Relaxed crystal structures

Ni4Zn (I4/m), relaxed in r2SCAN:
{"group": "I4/m", "cell": {"a": 5.567, "c": 3.522}, "sites": [["Ni", "8h", 0.1964, 0.4008, 0], ["Zn", "2a", 0, 0, 0]]}

Ni4Cd (I4/m), relaxed in r2SCAN:
{"group": "I4/m", "cell": {"a": 5.804, "c": 3.613}, "sites": [["Ni", "8h", 0.1868, 0.4066, 0], ["Cd", "2a", 0, 0, 0]]}
